Relaxed surfaces of ZrSbSr (P4/nmm)

Miller indices refer to the conventional cell with roughly a = 4.5 Å, c = 8.8 Å. A slab's termination, or an adsorbate's site, needn't be the most stable one. Unless it was free, the lattice is the bulk crystal's, which may come from another functional.

A (001) slab (4 Sb, 4 Sr and 4 Zr atoms), relaxed in r2SCAN:
12
Lattice="4.4917 0 0 0 4.4917 0 0 0 30.2019" pbc="T T F"
Sr 0 2.246 7.71
Sb 2.246 0 8.635
Zr 0 0 10.713
Zr 2.246 2.246 10.713
Sb 0 2.246 12.808
Sr 2.246 0 13.731
Sr 0 2.246 16.471
Sb 2.246 0 17.394
Zr 0 0 19.488
Zr 2.246 2.246 19.488
Sb 0 2.246 21.567
Sr 2.246 0 22.492
